Relaxed structures from a DFT study of these cases:
- the reaction MoCl5 → MoCl4* + Cl* on a disordered RuO2 layer on Ru(0001), with 3.8 OH per nm² (a model of ruthenium's native oxide)
- MoCl5 adsorbed on a disordered RuO2 layer on Ru(0001), with 3.8 OH per nm² (a model of ruthenium's native oxide)

They can include metastable forms and reference structures, such as a clean host or a free molecule. Learned potentials proposed many of the starting structures, and made any amorphous part.

A slab (H6O35Ru91, net moment 5.9 μB), relaxed in r2SCAN+rVV10 with the first 25 atoms held:
132
Lattice="13.485 0 0 -6.7425 11.6784 0 0 0 27.5" pbc="T T F"
Ru 1.348 0.779 6
Ru 4.045 0.779 6
Ru 6.742 0.779 6
Ru 9.44 0.779 6
Ru 12.136 0.779 6
Ru 0 3.114 6
Ru 2.697 3.114 6
Ru 5.394 3.114 6
Ru 8.091 3.114 6
Ru 10.788 3.114 6
Ru -1.348 5.45 6
Ru 1.348 5.45 6
Ru 4.045 5.45 6
Ru 6.742 5.45 6
Ru 9.44 5.45 6
Ru -2.697 7.786 6
Ru 0 7.786 6
Ru 2.697 7.786 6
Ru 5.394 7.786 6
Ru 8.091 7.786 6
Ru -4.045 10.121 6
Ru -1.348 10.121 6
Ru 1.348 10.121 6
Ru 4.045 10.121 6
Ru 6.742 10.121 6
Ru 5.386 1.56 8.025
Ru 1.344 3.895 8.034
Ru 6.745 3.875 8.046
Ru 9.422 3.876 8.025
Ru -2.676 6.224 8.021
Ru -0.02 6.24 8.037
Ru 8.083 6.243 8.034
Ru -4.042 8.547 8.042
Ru -1.349 8.567 8.046
Ru 1.351 8.567 8.034
Ru 6.746 8.56 8.02
Ru -5.373 10.916 8.038
Ru -2.707 10.892 8.039
Ru 0.007 1.538 8.073
Ru 8.098 1.548 8.069
Ru 10.783 1.537 8.074
Ru 2.672 1.569 8.079
Ru -1.356 3.893 8.061
Ru 4.042 3.899 8.058
Ru 2.727 6.237 8.05
Ru 5.4 6.219 8.056
Ru 4.072 8.595 8.067
Ru -0.005 10.893 8.059
Ru 2.712 10.883 8.094
Ru 5.391 10.918 8.074
Ru 9.44 5.42 10.019
Ru 1.343 5.525 10.027
Ru 6.678 0.749 10.102
Ru 4.044 0.87 10.115
Ru 8.103 3.034 10.147
Ru 5.391 3.086 10.109
Ru 10.739 3.087 10.058
Ru -0.025 3.185 10.082
Ru 6.767 5.396 10.087
Ru 4.095 5.465 10.15
Ru -2.694 7.725 10.087
Ru 5.423 7.703 10.141
Ru -0.019 7.796 10.111
Ru 2.773 7.794 10.1
Ru 8.162 7.777 10.128
Ru 1.246 10.029 10.14
Ru -3.99 10.058 10.107
Ru -1.306 10.125 10.148
Ru 6.823 10.256 10.061
Ru 1.316 0.829 10.218
Ru 9.434 0.85 10.208
Ru 12.174 0.815 10.195
Ru 2.624 3.175 10.16
Ru -1.307 5.439 10.183
Ru 4.25 10.061 10.284
O 2.599 10.751 11.391
O -0.612 4.23 11.785
O -2.758 9.824 11.832
O 8.989 2.164 11.87
O 9.508 5.05 11.925
O 6.547 0.538 12.017
O 4.023 1.31 11.998
O 1.178 6.062 11.987
O 2.282 3.439 12.109
O 6.749 5.05 12.07
O 5.634 7.459 12.061
O 8.444 7.631 12.145
O 2.979 7.925 12.079
O 1.327 1.014 12.248
O 11.934 1.143 12.234
Ru 6.818 8.948 12.243
O 5.087 9.991 12.232
Ru 4.17 3.244 12.392
O 4.124 5.285 12.375
Ru 6.536 11.383 12.378
Ru -3.891 11.502 12.352
Ru -3.019 7.968 12.645
Ru 1.677 9.326 12.641
Ru 7.056 2.301 12.706
Ru -2.165 5.452 12.727
Ru -0.3 7.453 12.668
Ru -0.834 10.372 12.751
O -5.388 10.268 12.893
Ru 8.18 5.798 13.147
Ru 0.865 4.521 13.15
Ru 2.639 6.421 13.257
Ru 5.731 6.042 13.447
O 5.46 2.712 13.587
O 11.033 3.723 13.555
O -1.453 8.65 13.598
O 8.058 3.894 13.8
O -0.54 5.799 13.786
O -3.443 6.444 13.809
O 1.271 7.805 13.813
O 0.745 10.511 13.765
Ru 12.1 2.068 13.919
Ru 9.491 2.595 13.892
O -2.439 11.22 13.856
O 0.177 2.971 14.017
H 4.574 0.427 14.143
H 7.917 0.401 14.123
O 7.901 1.382 14.274
O 7.186 6.94 14.326
O 12.952 0.261 14.399
O 4.225 6.989 14.451
O 2.262 4.885 14.604
H 6.155 4.113 14.914
H 5.568 11.39 14.869
O 5.565 4.878 14.954
O 10.687 1.826 15.116
H 4.181 6.525 15.302
H 1.82 5.2 15.405

A slab (H6O35Ru91, net moment 5.9 μB), relaxed in r2SCAN+rVV10 with the first 25 atoms held:
132
Lattice="13.485 0 0 -6.7425 11.6784 0 0 0 27.5" pbc="T T F"
Ru 1.348 0.779 6
Ru 4.045 0.779 6
Ru 6.742 0.779 6
Ru 9.44 0.779 6
Ru 12.136 0.779 6
Ru 0 3.114 6
Ru 2.697 3.114 6
Ru 5.394 3.114 6
Ru 8.091 3.114 6
Ru 10.788 3.114 6
Ru -1.348 5.45 6
Ru 1.348 5.45 6
Ru 4.045 5.45 6
Ru 6.742 5.45 6
Ru 9.44 5.45 6
Ru -2.697 7.786 6
Ru 0 7.786 6
Ru 2.697 7.786 6
Ru 5.394 7.786 6
Ru 8.091 7.786 6
Ru -4.045 10.121 6
Ru -1.348 10.121 6
Ru 1.348 10.121 6
Ru 4.045 10.121 6
Ru 6.742 10.121 6
Ru 5.386 1.56 8.025
Ru 1.344 3.895 8.033
Ru 6.745 3.875 8.046
Ru 9.422 3.877 8.025
Ru -2.677 6.224 8.021
Ru -0.02 6.24 8.036
Ru 2.727 6.237 8.05
Ru 8.083 6.243 8.035
Ru -4.043 8.546 8.043
Ru -1.35 8.567 8.046
Ru 1.35 8.567 8.034
Ru 6.746 8.56 8.02
Ru -5.373 10.916 8.038
Ru -2.707 10.892 8.039
Ru 0.006 1.539 8.072
Ru 8.097 1.548 8.069
Ru 10.783 1.537 8.074
Ru 2.673 1.569 8.078
Ru -1.356 3.893 8.061
Ru 4.043 3.9 8.058
Ru 5.401 6.218 8.057
Ru 4.073 8.595 8.067
Ru -0.005 10.894 8.059
Ru 2.712 10.883 8.093
Ru 5.392 10.919 8.074
Ru 9.44 5.421 10.02
Ru 1.343 5.525 10.027
Ru 6.678 0.75 10.103
Ru 4.044 0.87 10.115
Ru 8.104 3.033 10.145
Ru 5.39 3.087 10.108
Ru 10.739 3.088 10.058
Ru -0.025 3.185 10.082
Ru 6.766 5.394 10.089
Ru -2.694 7.725 10.088
Ru 5.421 7.702 10.143
Ru -0.02 7.796 10.11
Ru 2.772 7.795 10.097
Ru 8.161 7.776 10.13
Ru 1.246 10.029 10.139
Ru -3.99 10.057 10.108
Ru -1.306 10.126 10.148
Ru 6.824 10.256 10.062
Ru 1.316 0.829 10.214
Ru 9.435 0.85 10.206
Ru 12.175 0.815 10.196
Ru 2.624 3.175 10.158
Ru -1.306 5.439 10.183
Ru 4.095 5.465 10.15
Ru 4.25 10.062 10.282
O 2.599 10.752 11.39
O -0.609 4.231 11.786
O -2.764 9.824 11.833
O 8.99 2.16 11.866
O 9.512 5.044 11.923
O 6.545 0.539 12.019
O 4.023 1.312 11.999
O 1.181 6.064 11.988
O 2.28 3.439 12.107
O 6.748 5.045 12.074
O 5.634 7.454 12.066
O 8.436 7.627 12.149
O 2.977 7.931 12.074
O 1.325 1.012 12.245
O 11.936 1.144 12.236
Ru 6.815 8.949 12.243
O 5.084 9.99 12.232
Ru 4.165 3.244 12.389
O 4.122 5.287 12.373
Ru 6.533 11.381 12.379
Ru -3.892 11.504 12.354
Ru -3.024 7.966 12.645
Ru 1.675 9.33 12.641
Ru 7.068 2.298 12.713
Ru -2.162 5.451 12.726
Ru -0.3 7.455 12.668
Ru -0.837 10.372 12.75
O -5.39 10.267 12.892
Ru 0.868 4.524 13.151
Ru 8.181 5.789 13.151
Ru 2.642 6.428 13.254
Ru 5.734 6.045 13.453
O 5.463 2.708 13.6
O 11.038 3.723 13.554
O -1.457 8.649 13.596
O 8.069 3.882 13.79
O -0.538 5.801 13.786
O -3.443 6.439 13.807
O 1.271 7.809 13.812
O 0.741 10.511 13.767
Ru 12.106 2.07 13.922
Ru 9.498 2.592 13.892
O -2.439 11.222 13.856
O 0.182 2.973 14.018
H 4.577 0.431 14.137
H 7.923 0.392 14.123
O 7.912 1.374 14.275
O 7.198 6.909 14.349
O 12.957 0.262 14.402
O 4.23 7.027 14.434
O 2.272 4.89 14.601
H 5.72 3.963 14.761
H 5.576 11.393 14.877
O 5.544 4.898 14.965
O 10.693 1.832 15.122
H 4.186 6.573 15.291
H 1.835 5.202 15.406
